Relaxed structures from a DFT study of atomic O adsorbed on hydroxylated monoclinic ZrO2(-111), with 2.3 terminal OH, 2.3 bridging OH and 2.3 H2O per nm²

They can include metastable forms and reference structures, such as a clean host or a free molecule. Learned potentials proposed many of the starting structures, and made any amorphous part.

A slab (H24O85Zr36), relaxed in r2SCAN+rVV10 with the first 54 atoms held:
145
Lattice="11.9703 0 0 -4.9808 11.1149 0 0 0 28" pbc="T T F"
H 5.86 0.413 5.001
H 0.212 4.119 5
H 6.529 7.819 5
H 2.756 1.686 5.136
H 9.077 5.382 5.142
H 3.428 9.094 5.138
O 3.111 2.58 5.241
H 2.304 3.185 5.204
O -2.541 6.278 5.242
H 8.622 6.88 5.203
O 3.781 9.988 5.242
H 2.974 10.592 5.203
O 6.649 0.411 5.551
O 0.999 4.117 5.552
O 7.317 7.815 5.551
H 7.423 2.475 5.791
H 1.771 6.178 5.792
H -3.879 9.885 5.791
O 7.936 3.178 6.227
O 2.284 6.881 6.227
O -3.366 10.587 6.227
O 10.723 0.509 6.805
O 5.073 4.215 6.805
O -0.578 7.92 6.805
O 4.259 0.51 6.94
O -1.391 4.214 6.941
O 4.928 7.92 6.941
Zr 3.949 6.026 7.35
Zr -1.702 9.731 7.35
Zr 9.599 2.321 7.351
Zr 3.822 2.596 7.441
Zr -1.828 6.301 7.441
Zr 4.492 10.006 7.441
O 8.315 0.715 7.514
O 2.665 4.42 7.515
O -2.986 8.125 7.513
Zr 6.312 0.16 7.612
O 1.773 2 7.566
Zr 0.662 3.865 7.612
O 8.094 5.705 7.568
Zr 6.982 7.569 7.612
O 2.442 9.41 7.565
Zr 0.514 0.441 7.912
Zr 6.833 4.146 7.912
Zr 1.183 7.851 7.912
O 5.869 2.146 8.228
O 0.219 5.851 8.228
O 6.539 9.556 8.228
O -0.573 2.288 8.497
O 5.747 5.994 8.497
O 0.096 9.698 8.497
O 8.567 3.174 8.825
O 2.917 6.88 8.825
O -2.733 10.584 8.825
O 3.765 2.888 9.499
O -1.879 6.593 9.495
O 4.439 10.297 9.489
O 6.67 0.194 9.873
O 1.028 3.907 9.888
O 7.34 7.605 9.878
O 0.224 0.337 10.047
O 6.54 4.04 10.047
O 0.889 7.737 10.051
Zr 5.514 2.038 10.387
Zr -0.128 5.747 10.409
Zr 6.184 9.449 10.397
O 4.254 0.45 10.676
Zr -0.255 2.344 10.656
O -1.4 4.166 10.666
Zr 6.058 6.049 10.674
O 4.919 7.866 10.676
Zr 0.412 9.746 10.657
O 9.734 1.738 10.831
Zr 8.586 3.559 10.84
O 4.08 5.431 10.832
O -1.571 9.143 10.822
Zr -2.713 10.964 10.847
Zr 2.936 7.248 10.859
Zr 8.468 0.15 11.062
Zr 2.816 3.857 11.106
Zr -2.834 7.559 11.071
O 8.107 5.565 11.45
O 2.456 9.265 11.447
O 1.791 1.858 11.463
O 7.306 2.001 11.601
O 1.657 5.699 11.647
O -3.996 9.405 11.606
O 4.577 2.99 11.981
O -1.078 6.731 11.985
O 5.239 10.425 11.973
O -0.258 2.686 12.682
O 6.047 6.356 12.705
O 0.4 10.036 12.699
O 8.894 3.603 12.996
O 3.266 7.31 13.003
O -2.39 10.989 13
O 8.104 0.053 13.207
O -3.195 7.451 13.234
O 2.509 3.741 13.277
Zr 1.491 1.752 13.598
Zr 7.787 5.448 13.585
Zr 2.18 9.151 13.591
Zr 7.679 2.014 13.848
O 0.25 0.195 13.92
O 5.655 1.413 13.907
O -0.001 5.174 13.892
O 6.332 8.917 13.95
Zr -3.636 9.431 13.863
Zr 4.543 3.143 14.02
O 6.554 3.851 13.973
Zr 1.985 5.75 13.966
Zr -1.157 6.99 14.025
O 0.924 7.582 14.034
Zr 5.18 10.754 14.012
Zr -1.276 3.579 14.147
Zr 5.051 7.373 14.186
Zr -0.617 10.911 14.175
O 9.701 1.688 14.543
O 4.114 5.326 14.56
O -1.588 9.058 14.576
O 3.268 1.611 14.706
O -2.397 5.386 14.677
O 3.936 9.183 14.666
O 0.376 2.716 15.247
O 6.733 6.449 15.243
O 1.089 10.139 15.267
O 3.682 6.374 15.499
H 0.874 3.465 15.666
H 7.249 7.119 15.723
H 1.596 10.87 15.672
O 7.297 1.659 15.898
O 1.484 5.076 15.927
O -3.982 9.188 15.923
O 5.89 10.763 16.225
H 11.244 0.536 16.322
H 6.005 2.604 16.286
O 5.195 3.204 16.255
H 0.223 6.17 16.286
O -0.496 6.869 16.262
H 6.684 10.147 16.268
H 5.543 4.094 16.4
H -0.032 7.703 16.412
H 8.079 1.64 16.459
H 2.218 5.197 16.539
H -3.199 9.178 16.481
